Relaxed structures: amorphous SiO2/HfO2 with an oxide layer of 50% Tc and 50% Y

Each slab has the added oxide between SiO2 below and HfO2 above. Learned potentials melted, quenched and relaxed it. DFT then relaxed only its middle, for up to 12 steps.

A slab (Hf24O116Si24Tc4Y4), relaxed in r2SCAN:
172
Lattice="10.5 0 0 0 10.5 0 0 0 31" pbc="T T F"
O 10.41 6.859 5.342
O 7.79 6.24 5.352
O 4.939 6.402 5.404
O 6.233 4.165 5.577
O 9.533 4.225 5.682
O 2.525 7.428 5.727
O 0.733 9.463 5.713
O 2.498 0.951 5.892
Si 6.339 5.727 5.907
Si 9.263 5.832 5.935
O 10.414 1.648 5.999
O 7.831 2.153 5.974
O 5.089 1.95 6.136
Si 0.988 7.881 6.062
Si 1.001 0.464 6.34
Si 6.422 2.822 6.445
Si 9.294 2.764 6.408
Si 3.802 6.824 6.519
Si 3.625 1.691 6.804
O 2.949 3.075 7.29
O 6.349 5.993 7.514
O 4.55 7.909 7.484
O 3.467 5.588 7.552
O 9.305 6.053 7.559
O 0.857 7.606 7.665
O 0.977 0.293 7.946
O 1.061 4.887 7.902
O 3.947 0.714 8.037
O 9.174 3.035 8.032
O 6.599 3.22 8.032
O 7.126 8.416 7.989
Si 2.572 4.368 8.165
Si 5.906 7.375 8.219
Si 0.24 6.236 8.295
O 9.079 9.995 8.677
O 6.504 0.295 8.782
Si 7.905 3.385 9.009
Si 7.565 9.588 9.008
Si 4.966 0.464 9.247
Si 0.054 10.415 9.189
O 2.671 3.955 9.745
O 5.606 7.198 9.816
O 8.001 4.805 9.857
O 0.316 6.393 9.87
O 0.77 9.248 10.044
O 10.396 1.202 10.13
O 4.699 9.586 10.064
O 7.781 2.301 10.214
O 4.749 1.699 10.254
O 7.277 9.09 10.546
Si 5.747 8.526 10.74
Si 2.335 3.725 11.338
Si 8.063 5.252 11.463
Si 0.484 6.178 11.458
Si 1.167 9.107 11.603
Si 0.093 1.416 11.717
Si 7.724 2.402 11.832
O 1.191 2.625 11.752
O 1.751 5.194 11.823
O 2.75 8.991 11.833
Si 4.717 1.883 11.858
O 9.607 5.511 11.912
O 7.129 6.437 12.002
O 3.735 3.199 12.055
O 0.596 7.668 12.115
O 7.677 3.931 12.322
O 5.31 8.575 12.327
O 0.615 10.475 12.33
O 9.116 1.715 12.365
O 6.278 1.858 12.359
O 4.103 0.587 12.6
Si 3.934 9.495 12.804
Y 6.68 7.24 13.935
O 10.111 3.832 14.322
O 3.728 9.087 14.304
O 8.476 8.603 14.445
O 8.401 5.946 14.703
O 1.86 2.18 14.79
O 0.635 7.68 14.933
O 10.382 10.385 15.149
Tc 9.916 8.807 15.41
Tc 9.182 4.591 15.483
O 5.225 6.76 15.48
Y 2.973 7.973 15.91
O 8.02 3.462 16.022
Tc 2.026 2.188 16.463
O 10.279 5.005 16.79
O 3.268 1.129 16.891
O 2.38 3.808 17.038
O 9.33 8.532 17.049
O 1.516 9.111 16.97
O 0.534 1.768 17.244
O 4.579 9.107 17.177
O 5.487 3.906 17.31
O 7.4 5.738 17.309
Hf 5.224 5.791 17.26
O 3.164 6.28 17.441
O 5.991 0.893 17.897
O 8.549 2.344 18.247
Hf 7.268 3.838 18.27
Hf 1.587 5.335 18.372
Tc 5.065 10.126 18.474
O 0.333 6.851 18.59
Y 8.508 6.925 18.739
Hf 0.661 8.915 18.688
O 5.785 5.988 19.241
Hf 10.111 2.091 19.349
O 3.723 0.152 19.39
O 0.946 3.613 19.494
O 6.043 9.021 19.466
O 0.691 0.362 19.556
O 8.798 4.862 19.55
O 9.316 8.85 19.657
O 6.298 3.486 20.083
O 2.092 8.648 20.068
O 2.463 5.539 20.158
O 8.857 2.139 20.937
Hf 2.113 0.006 21.095
O 5.983 0.733 21.073
O 2.447 1.911 21.115
Hf 5.797 5.572 21.135
O 7.934 6.88 21.103
Hf 2.245 3.805 21.326
Hf 9.279 5.257 21.437
O 4.836 7.3 21.438
Hf 6.989 2.34 21.496
Hf 5.734 9.233 21.545
O 0.04 6.88 21.579
Y 2.542 7.235 21.635
Hf 9.334 8.507 21.605
O 4.095 4.611 21.998
O 0.519 4.363 22.119
O 7.449 4.5 22.122
O 0.515 9.716 22.096
O 3.81 9.706 22.075
O 7.616 9.491 22.155
O 2.289 3.102 23.742
O 5.787 3.101 23.742
O 9.287 3.101 23.743
O 2.285 8.351 23.743
O 5.788 8.351 23.745
O 9.287 8.352 23.745
O 2.289 0.377 23.938
O 5.79 0.376 23.937
O 9.287 0.375 23.942
O 2.291 5.627 23.935
O 5.787 5.626 23.938
O 9.288 5.625 23.942
Hf 0.539 4.513 24.226
Hf 4.038 4.512 24.227
Hf 7.537 4.513 24.227
Hf 0.538 9.762 24.23
Hf 4.038 9.764 24.227
Hf 7.538 9.762 24.232
Hf 2.289 1.849 25.325
Hf 5.789 1.847 25.325
Hf 9.288 1.848 25.327
Hf 2.29 7.097 25.325
Hf 5.788 7.097 25.328
Hf 9.289 7.097 25.328
O 0.539 3.139 25.696
O 4.038 3.14 25.698
O 7.534 3.139 25.697
O 0.538 8.387 25.7
O 4.034 8.391 25.697
O 7.537 8.39 25.703
O 0.539 0.7 25.752
O 4.039 0.7 25.752
O 7.537 0.7 25.756
O 0.541 5.947 25.751
O 4.039 5.95 25.754
O 7.536 5.951 25.752

A slab (Hf24O116Si24Tc4Y4), relaxed in r2SCAN:
172
Lattice="10.5 0 0 0 10.5 0 0 0 31" pbc="T T F"
O 8.519 3.264 5.441
O 7.074 5.351 5.37
O 4.987 6.878 5.53
O 9.658 9.838 5.562
O 0.181 1.954 5.71
O 0.359 4.674 5.722
O 10.15 7.222 5.733
O 5.812 2.971 5.809
O 3.707 4.437 5.845
O 2.232 6.563 5.8
O 7.643 7.976 5.811
Si 7.146 3.866 6.039
Si 6.57 6.749 6.021
Si 9.993 3.36 6.133
Si 3.713 6.039 6.193
Si 9.18 8.419 6.238
Si 0.732 6.16 6.302
Si 0.029 0.477 6.361
O 3.584 1.677 6.453
Si 4.358 3.107 6.542
O 1.559 10.446 6.57
Si 2.772 0.63 7.412
O 6.54 6.491 7.609
O 9.819 3.483 7.744
O 7.267 3.893 7.663
O 9.779 0.637 7.806
O 3.912 6.239 7.797
O 0.684 6.24 7.932
O 9.44 8.628 7.857
O 3.672 9.899 8.014
O 4.418 3.445 8.113
O 2.139 1.494 8.64
Si 8.556 4.02 8.618
Si 5.299 6.483 8.621
O 8.817 5.601 8.941
Si 9.726 9.904 8.882
Si 10.368 5.962 9.331
O 4.897 7.971 9.342
Si 4.277 9.499 9.478
Si 4.306 3.942 9.63
O 5.313 5.278 9.728
O 2.751 4.426 9.752
O 0.563 10.174 9.792
Si 1.795 0.71 10.004
O 8.543 3.098 9.951
O 8.542 9.966 9.95
O 5.542 10.33 10.139
O 0.353 4.653 10.23
O 10.317 7.234 10.337
O 3.027 10.196 10.409
O 4.441 2.78 10.708
Si 1.651 3.849 10.776
O 1.567 2.084 10.943
Si 8.408 2.824 11.539
Si 8.716 10.142 11.557
Si 5.8 10.094 11.719
O 6.845 3.199 11.799
O 8.862 1.263 11.855
Si 10.214 7.47 11.972
O 9.786 9.068 12.143
O 4.744 8.963 12.181
O 7.288 9.669 12.153
O 2.13 4.119 12.294
Y 3.477 2.196 12.516
O 9.19 3.843 12.567
O 9.05 6.511 12.647
O 1.103 7.065 12.63
O 5.584 0.947 12.682
Si 6.267 3.674 13.229
O 3.07 0.176 13.367
O 4.699 3.838 13.457
Si 8.752 5.151 13.492
Y 2.609 5.986 13.56
Si 3.861 9.302 13.552
O 7.056 5.053 13.686
O 3.32 7.928 14.12
O 6.904 2.494 14.211
O 5.239 9.728 14.509
Tc 6.173 0.78 14.587
O 1.24 5.006 15.016
O 9.176 5.119 15.037
O 0.94 10.356 15.08
O 7.575 0.21 15.324
O 5.058 1.535 15.663
Y 6.498 5.563 16.139
Tc 0.292 4.635 16.442
O 9.927 8.429 16.369
Tc 0.787 9.509 16.511
O 4.542 5.979 16.573
O 9.78 3.165 16.73
O 2.201 8.586 16.885
O 7.175 7.364 16.997
O 1.582 4.182 17.396
O 10.195 5.98 17.363
O 4.223 10.44 17.384
O 3.965 2.689 17.606
O 6.699 1.586 17.736
O 0.381 0.127 17.761
O 7.196 4.349 17.845
Tc 4.944 1.37 17.916
Y 3.907 7.365 18.039
Hf 8.79 7.446 17.985
Hf 8.378 2.76 18.177
O 9.179 8.892 19.239
O 2.411 6.515 19.45
O 8.896 1.253 19.508
O 4.642 8.863 19.516
O 8.29 6.464 19.631
O 4.808 1.111 19.676
O 5.171 6.295 19.713
O 5.13 3.759 19.804
O 1.597 8.989 19.838
O 1.742 0.983 19.88
O 8.601 3.714 19.875
Hf 10.444 10.347 20.033
O 1.686 3.861 20.101
Hf 6.849 4.996 20.091
Hf 3.4 4.885 20.265
Hf 3.252 10.058 20.324
Hf 8.442 2.226 21.342
Hf 1.808 2.366 21.331
Hf 1.646 7.461 21.252
Hf 5.268 7.737 21.261
Hf 8.678 7.752 21.284
O 6.942 8.738 21.283
Hf 5.207 2.418 21.398
O 6.877 3.602 21.613
O 10.202 9.107 21.579
O 6.868 1.089 21.741
O 10.375 1.391 21.684
O 10.445 6.46 21.713
O 3.469 1.008 21.794
O 3.519 3.506 21.78
O 3.314 6.195 21.796
O 6.859 6.245 21.755
O 3.395 8.74 21.751
O 1.647 2.22 23.438
O 5.153 2.216 23.438
O 8.65 2.219 23.441
O 1.647 7.47 23.44
O 5.152 7.467 23.435
O 8.653 7.468 23.435
O 1.651 4.941 23.635
O 5.151 4.939 23.628
O 8.652 4.939 23.637
O 1.65 10.192 23.637
O 5.152 10.188 23.631
O 8.65 10.191 23.632
Hf 3.401 0.804 23.92
Hf 6.901 0.806 23.922
Hf 10.399 0.806 23.924
Hf 3.401 6.055 23.919
Hf 6.901 6.054 23.918
Hf 10.401 6.056 23.923
Hf 1.651 3.468 25.024
Hf 5.151 3.469 25.021
Hf 8.65 3.468 25.027
Hf 1.649 8.719 25.025
Hf 5.151 8.717 25.021
Hf 8.65 8.717 25.021
O 3.4 2.172 25.393
O 6.901 2.173 25.397
O 10.4 2.174 25.398
O 3.402 4.614 25.446
O 6.897 4.616 25.448
O 3.402 7.421 25.393
O 6.902 7.423 25.391
O 10.398 7.423 25.398
O 3.401 9.863 25.448
O 6.899 9.865 25.448
O 10.398 9.866 25.449
O 10.401 4.616 25.451

A slab (Hf24O116Si24Tc4Y4), relaxed in r2SCAN:
172
Lattice="10.5 0 0 0 10.5 0 0 0 31" pbc="T T F"
O 1.726 0.815 5.372
O 8.563 4.352 5.425
O 8.873 7.211 5.505
O 9.904 9.843 5.493
O 4.494 1.259 5.57
O 7.326 1.817 5.695
O 9.898 2.016 5.73
O 2.766 3.223 5.753
Si 0.227 0.651 6.034
O 5.592 3.574 5.977
O 6.58 5.995 6.034
Si 2.967 1.622 6.064
Si 8.563 2.838 6.111
Si 8.208 5.837 6.081
Si 5.797 2.002 6.238
O 1.761 5.754 6.257
Si 9.53 8.482 6.32
Si 2.728 4.519 6.706
Si 5.654 4.928 6.842
O 0.451 7.987 6.874
O 4.114 5.325 6.968
Si 1.43 6.865 7.408
O 8.553 8.902 7.534
O 0.432 0.506 7.649
O 2.876 1.287 7.658
O 8.455 3.114 7.724
O 8.64 5.703 7.652
O 5.712 1.647 7.809
O 2.737 7.598 8.039
O 2.188 3.916 8.121
O 6.353 4.644 8.288
Si 7.969 4.474 8.499
Si 1.719 0.686 8.633
O 0.811 6.047 8.66
Si 8.082 9.222 9.031
O 6.681 10.021 8.951
Si 5.963 0.95 9.242
Si 1.453 4.705 9.338
O 2.05 9.775 9.283
Si 2.678 8.321 9.497
O 1.402 1.708 9.824
O 7.837 7.76 9.795
O 0.194 3.948 9.93
O 9.101 10.072 9.972
O 4.648 0.573 10.138
O 8.233 4.334 10.056
O 6.737 2.035 10.19
O 2.535 4.76 10.518
O 4.002 8.435 10.464
O 1.895 7.433 10.636
O 4.989 3.892 10.849
Si 9.47 3.641 10.888
O 9.313 2.033 10.987
Si 7.215 7.513 11.247
Si 9.271 0.439 11.367
Si 1.32 1.504 11.409
Si 6.104 2.889 11.446
Si 3.766 4.691 11.552
Si 4.37 0.614 11.743
Si 3.224 7.518 11.658
O 2.773 0.912 11.834
O 4.196 6.228 11.802
O 0.379 0.219 11.851
O 6.398 8.64 11.864
O 7.554 6.187 11.987
O 5.37 1.744 12.35
O 9.46 4.438 12.295
O 1.048 2.736 12.37
O 8.304 0.055 12.529
O 7.049 3.656 12.487
Si 8.026 4.896 12.932
O 4.415 10.037 12.936
O 3.404 4.009 12.954
O 2.677 8.009 13.057
Y 2.246 9.991 13.617
Y 6.58 9.881 13.68
Hf 2.015 3.171 14.071
O 8.052 5.257 14.458
O 2.449 1.425 14.602
O 7.057 8.28 14.83
O 0.394 4.035 15.057
O 7.514 0.776 15.325
O 3.246 4.151 15.699
O 1.884 9.26 15.818
O 4.61 9.206 15.935
O 10.119 1.546 16.03
Y 7.645 6.795 16.036
O 9.415 9.416 16.176
O 10.065 6.403 16.341
Tc 8.845 0.489 16.384
O 5.578 5.526 16.538
O 5.475 2.766 16.589
Tc 10.301 4.724 16.579
Tc 4.579 4.157 16.799
Tc 3.226 9.252 16.887
O 8.835 4.122 17.216
O 1.026 4.484 17.704
O 3.257 0.194 17.824
O 3.131 7.872 17.947
O 8.314 0.75 18.024
O 7.826 7.56 18.044
O 3.925 4.164 18.419
O 6.968 2.475 19.943
O 9.523 2.488 19.888
O 6.824 5.668 19.901
O 1.504 5.938 19.923
O 9.32 5.906 19.915
Hf 8.084 7.697 19.888
O 1.431 9.338 19.87
O 9.302 9.415 19.921
O 6.832 9.611 19.918
O 1.912 2.578 20.02
Y 2.817 0.537 20.105
Hf 8.283 0.701 20.141
Hf 2.608 7.691 20.119
Hf 8.313 4.157 20.26
Hf 2.808 4.394 20.274
O 3.98 6.243 20.529
O 4.016 9.018 20.553
O 4.592 0.913 21.207
O 4.494 3.931 21.301
Hf 0.379 2.432 21.447
Hf 5.678 5.785 21.443
Hf 5.797 2.426 21.532
Hf 0.154 5.987 21.498
Hf 0.159 9.411 21.476
Hf 5.671 9.591 21.459
O 9.674 0.724 21.657
O 9.571 7.681 21.726
O 9.68 4.17 21.764
O 6.59 7.665 21.777
O 1.652 0.669 21.949
O 1.675 7.68 21.933
O 7.036 0.707 21.973
O 7.025 4.182 21.985
O 1.712 4.266 21.973
O 0.526 2.44 23.615
O 5.776 2.44 23.621
O 0.524 5.941 23.616
O 5.774 5.942 23.621
O 0.523 9.44 23.616
O 5.772 9.441 23.622
O 3.055 2.441 23.814
O 8.303 2.442 23.818
O 3.053 5.94 23.815
O 8.301 5.944 23.819
O 3.051 9.441 23.816
O 8.301 9.442 23.819
Hf 1.941 0.691 24.099
Hf 7.19 0.692 24.107
Hf 1.942 4.189 24.1
Hf 7.191 4.192 24.105
Hf 1.939 7.691 24.1
Hf 7.188 7.692 24.108
Hf 4.526 2.44 25.205
Hf 9.779 2.441 25.203
Hf 4.524 5.939 25.205
Hf 9.777 5.941 25.203
Hf 4.524 9.44 25.206
Hf 9.777 9.441 25.203
O 0.572 0.692 25.57
O 3.379 0.692 25.628
O 5.821 0.69 25.578
O 8.632 0.692 25.631
O 0.573 4.189 25.57
O 3.38 4.191 25.629
O 5.821 4.19 25.575
O 8.633 4.194 25.63
O 0.572 7.691 25.573
O 3.379 7.691 25.627
O 5.82 7.691 25.58
O 8.632 7.693 25.632

A slab (Hf24O116Si24Tc4Y4), relaxed in r2SCAN:
172
Lattice="10.5 0 0 0 10.5 0 0 0 30" pbc="T T F"
O 9.453 1.031 5.037
O 2.692 1.472 5.05
O 0.976 9.902 5.029
O 9.105 8.671 5.236
O 3.424 9.337 5.223
O 3.265 4.152 5.272
O 4.354 6.725 5.296
O 8.498 3.562 5.419
Si 9.963 10.041 5.549
Si 2.359 10.477 5.645
O 0.69 3.065 5.668
O 5.934 4.643 5.707
Si 9.647 2.476 5.832
Si 2.338 2.895 5.8
O 8.193 6.123 5.763
Si 4.397 5.188 5.91
Si 4.208 8.184 6.043
Si 7.524 4.675 6.147
O 5.645 8.907 6.321
Si 8.807 7.499 6.369
O 10.143 7.243 7.232
O 9.979 10.101 7.171
O 2.252 0.192 7.277
O 9.347 2.107 7.396
O 2.799 2.696 7.357
O 3.351 7.867 7.396
O 7.481 0.161 7.523
O 3.961 5.355 7.479
O 7.769 8.031 7.476
Si 6.704 9.219 7.506
O 7.533 4.379 7.734
Si 9.003 0.622 7.953
Si 2.952 1.328 8.221
Si 3.072 6.487 8.231
O 1.5 6.109 8.364
O 4.458 0.77 8.485
Si 0.272 7.158 8.685
O 5.972 9.194 8.951
O 0.656 8.647 9.249
Si 7.496 4.22 9.359
O 9.388 0.309 9.485
O 3.867 6.675 9.594
O 2.348 1.496 9.7
Si 5.027 10.295 9.692
O 9.05 4.086 9.825
O 9.74 6.65 9.846
O 6.567 3.009 9.887
O 6.828 5.566 10.037
Si 10.32 9.692 10.204
O 3.923 9.301 10.441
O 1.132 4.951 10.676
O 5.768 0.698 10.783
O 0.264 2.463 10.788
Si 3.986 7.718 10.803
Si 10.275 3.983 10.889
Si 1.46 1.432 11.048
O 9.372 8.851 11.2
O 0.88 10.413 11.171
Si 6.066 2.245 11.301
Si 9.463 7.256 11.338
Si 6.602 6.275 11.457
O 5.437 7.393 11.466
O 2.67 7.228 11.648
Si 1.626 5.979 11.837
O 4.731 2.827 12.006
O 8.057 6.809 11.962
O 7.311 2.327 12.319
O 0.247 6.856 12.304
O 9.79 4.368 12.361
O 2.085 1.606 12.508
O 6.233 5.234 12.675
O 2.095 5.137 13.115
Y 3.298 3.108 13.573
Y 8.21 3.749 13.569
O 3.57 9.046 14.041
Si 5.825 5.564 14.245
Y 1.627 10.412 14.184
O 5.492 7.176 14.34
O 9.952 0.627 14.358
Y 0.713 6.111 14.634
O 4.583 4.659 14.694
O 7.304 10.213 14.737
O 7.168 5.147 14.995
O 0.554 8.29 15.044
O 2.889 1.413 15.059
Tc 8.492 0.736 15.337
Tc 4.207 8.062 15.33
O 7.916 2.418 15.368
O 9.706 4.652 15.416
O 2.755 7.247 15.73
O 2.16 4.62 15.8
O 1.738 9.879 16.42
O 4.67 9.202 16.46
O 0.8 2.209 16.747
Hf 3.988 4.708 16.77
O 4.882 6.557 16.833
O 8.783 0.341 16.921
Hf 0.525 4.101 16.913
Hf 7.759 4.407 16.905
O 0.527 6.501 16.894
O 5.821 3.744 17.012
Tc 0.785 8.28 16.998
Hf 2.508 1.186 17.124
O 3.579 2.859 17.482
O 9.841 8.794 17.597
O 7.572 6.101 17.697
O 9.307 3.521 17.928
O 1.82 8.265 18.424
O 6.48 8.513 18.369
O 3.925 0.621 18.615
Hf 5.853 6.723 18.621
O 1.285 4.202 18.789
O 1.452 1.118 18.905
O 6.399 1.146 18.912
Hf 5.157 2.74 18.884
O 4.182 4.935 18.942
O 7.036 4.018 19.017
Hf 10.433 2.39 19.33
Hf 5.342 9.758 19.388
O 9.314 0.822 19.559
O 4.357 7.789 19.582
O 9.103 5.452 20.126
Hf 2.551 4.433 20.305
O 3.772 2.714 20.356
Hf 2.669 0.914 20.494
Hf 7.669 1.152 20.513
Hf 2.588 8.188 20.501
Tc 7.791 4.519 20.556
O 8.926 3.015 20.754
O 6.544 5.865 20.797
O 1.865 6.29 20.811
O 3.889 9.849 20.85
O 1.252 2.763 20.931
O 1.376 9.764 20.93
O 6.619 9.96 20.913
O 6.446 2.841 20.974
O 2.509 1.034 22.587
O 7.759 1.033 22.588
O 2.508 4.528 22.585
O 7.758 4.53 22.59
O 2.507 8.033 22.582
O 7.756 8.031 22.587
O 5.23 1.029 22.776
O 10.481 1.036 22.783
O 5.23 4.526 22.781
O 10.479 4.532 22.781
O 5.229 8.027 22.779
O 10.479 8.033 22.783
Hf 1.098 2.784 23.071
Hf 6.348 2.778 23.07
Hf 1.093 6.282 23.066
Hf 6.344 6.278 23.07
Hf 1.095 9.784 23.069
Hf 6.346 9.779 23.069
Hf 3.763 1.028 24.17
Hf 9.011 1.033 24.174
Hf 3.759 4.525 24.171
Hf 9.011 4.53 24.174
Hf 3.757 8.027 24.168
Hf 9.008 8.031 24.173
O 2.467 2.782 24.546
O 7.716 2.781 24.546
O 2.463 6.283 24.538
O 7.713 6.284 24.545
O 2.465 9.779 24.542
O 7.714 9.781 24.545
O 4.909 2.774 24.595
O 10.159 2.784 24.599
O 4.904 6.276 24.594
O 10.155 6.28 24.595
O 4.907 9.778 24.592
O 10.156 9.783 24.594

A slab (Hf24O116Si24Tc4Y4), relaxed in r2SCAN:
172
Lattice="10.5 0 0 0 10.5 0 0 0 31" pbc="T T F"
O 9.097 1.572 5.276
O 8.231 4.339 5.364
O 7.171 6.848 5.366
O 8.261 9.441 5.421
O 0.413 10.182 5.665
Si 9.341 0.075 5.927
O 5.529 4.785 6.036
Si 7.1 5.345 6.046
O 3.192 10.084 6.017
Si 8.939 3.014 6.067
Si 7.196 8.347 6.053
O 5.653 8.899 6.071
O 5.599 0.946 6.25
O 2.897 3.779 6.489
O 10.487 3.394 6.578
Si 4.717 10.113 6.636
Si 1.708 10.411 6.648
O 1.726 1.472 7.087
O 7.702 2.66 7.091
Si 4.393 4.19 7.094
Si 1.526 3.075 7.152
Si 6.295 1.896 7.388
O 9.164 0.213 7.544
O 7.541 5.536 7.606
O 7.702 8.119 7.583
O 5.116 2.912 7.79
O 1.435 9.415 7.905
O 4.487 10.1 8.246
O 4.138 5.215 8.327
Si 7.386 6.855 8.549
O 6.744 0.899 8.58
O 1.603 3.578 8.685
Si 8.28 0.438 8.865
O 5.848 6.997 9.048
O 9.044 1.718 9.5
Si 1.531 9.253 9.494
Si 4.963 5.766 9.611
O 8.382 6.772 9.803
Si 4.357 9.974 9.846
O 3.041 9.047 10.034
O 8.151 9.844 10.049
O 0.727 7.991 10.108
O 0.873 0.082 10.165
Si 1.303 3.808 10.234
O 5.901 4.588 10.269
O 4.009 0.904 10.538
O 5.626 9.343 10.564
O 10.275 3.628 10.684
O 1.728 5.28 10.689
O 4.047 6.383 10.781
Si 9.25 2.404 10.928
O 2.284 2.812 11.003
Si 7.06 9.624 11.292
O 7.83 3.025 11.391
Si 8.339 6.889 11.43
Si 6.834 4.272 11.572
Si 3.095 1.612 11.653
Si 2.793 5.944 11.692
Si 0.597 7.8 11.725
Si 0.592 0.229 11.77
O 7.551 8.2 11.915
O 9.927 1.327 11.953
O 7.601 5.594 12.014
O 9.843 6.848 12.017
O 6.927 0.253 12.395
O 2.025 0.662 12.403
O 1.973 7.178 12.354
O 0.277 9.26 12.394
O 4.027 2.248 12.809
O 5.907 3.839 12.834
O 3.372 4.917 12.818
Si 4.357 3.756 13.345
Y 6.572 1.592 14.061
O 8.408 2.257 14.393
O 2.299 9.661 14.783
O 4.486 3.632 14.923
O 7.213 5.738 14.968
O 4.783 0.427 15.106
O 2.403 1.905 15.255
Tc 3.134 0.425 15.591
O 10.448 0.669 15.896
O 4.623 6.127 15.906
O 9.172 10.355 16.017
O 1.641 4.809 16.097
Y 0.444 9.048 16.137
Hf 8.923 2.074 16.282
Tc 6.324 6.243 16.291
O 9.734 7.276 16.321
O 9.322 3.994 16.479
Hf 3.397 4.257 16.511
O 7.007 1.726 16.728
O 2.285 7.654 16.745
O 6.806 7.833 16.748
Hf 10.377 5.514 16.911
O 2.945 0.065 17.283
O 6.593 5.172 17.618
O 3.487 2.713 17.695
O 3.626 5.48 18.231
O 0.144 9.15 18.242
Tc 2.817 7.053 18.252
Y 8.655 8.172 18.39
O 9.208 1.924 18.477
O 1.091 6.014 18.511
O 4.261 8.027 18.527
O 8.976 5.896 18.58
Y 6.985 1.6 18.87
Hf 3.282 1.395 19.119
O 4.944 0.352 19.414
O 1.452 0.771 19.643
O 6.806 7.332 19.601
O 7.529 10 19.616
O 5.991 3.695 19.669
O 2.148 7.697 19.844
Hf 7.237 5.398 19.85
O 0.671 3.79 20.009
Hf 5.7 8.966 20.127
Hf 10.187 1.971 20.226
Hf 10.338 5.828 20.236
Hf 0.716 9.301 20.196
O 9.819 7.788 20.317
O 3.481 2.736 20.608
O 8.195 1.883 20.92
O 8.763 4.944 20.947
O 9.92 0.003 21.07
O 4.318 8.199 21.255
Tc 5.134 3.811 21.375
O 3.686 5.129 21.548
Hf 1.998 3.755 21.568
Hf 8.056 0.085 21.655
O 6.22 5.284 21.739
Hf 2.798 7.21 21.788
O 1.155 5.685 21.888
O 6.484 9.358 21.94
O 5.821 2.373 22.021
O 1.466 8.77 21.987
O 0.843 2.228 22.054
O 2.34 0.329 23.709
O 7.592 0.336 23.716
O 2.342 3.832 23.71
O 7.592 3.826 23.716
O 2.341 7.33 23.714
O 7.591 7.331 23.715
O 5.064 0.332 23.905
O 10.313 0.33 23.905
O 5.064 3.83 23.909
O 10.314 3.832 23.907
O 5.065 7.33 23.909
O 10.313 7.331 23.908
Hf 0.928 2.081 24.191
Hf 6.181 2.081 24.201
Hf 0.929 5.582 24.197
Hf 6.178 5.58 24.198
Hf 0.929 9.081 24.195
Hf 6.179 9.082 24.196
Hf 3.592 0.329 25.294
Hf 8.845 0.33 25.299
Hf 3.592 3.829 25.297
Hf 8.844 3.829 25.3
Hf 3.593 7.329 25.298
Hf 8.843 7.33 25.299
O 2.298 2.081 25.664
O 4.739 2.078 25.723
O 7.549 2.084 25.679
O 9.992 2.079 25.72
O 2.298 5.581 25.672
O 4.74 5.579 25.723
O 7.549 5.582 25.671
O 9.991 5.58 25.723
O 2.298 9.085 25.669
O 4.739 9.08 25.72
O 7.549 9.084 25.669
O 9.991 9.081 25.723
